Relaxed structures from a DFT study of the gas-phase protolysis MoOF4 + HCl → MoOClF3 + HF

They can include metastable forms and fragments. Learned potentials proposed many of the starting structures.

The products' complex (1 Cl, 4 F, 1 H, 1 Mo and 1 O atoms, singlet), relaxed in ωB97X-D3(BJ):
8
pbc="F F F"
Mo -0.088 -0.548 0.424
F 0.417 0.988 -1.529
F 1.683 -0.145 0.698
F -1.707 -0.48 -0.444
F 0.467 -1.706 -0.886
O -0.424 -1.503 1.701
Cl -0.573 1.546 1.248
H 0.226 1.848 -1.212
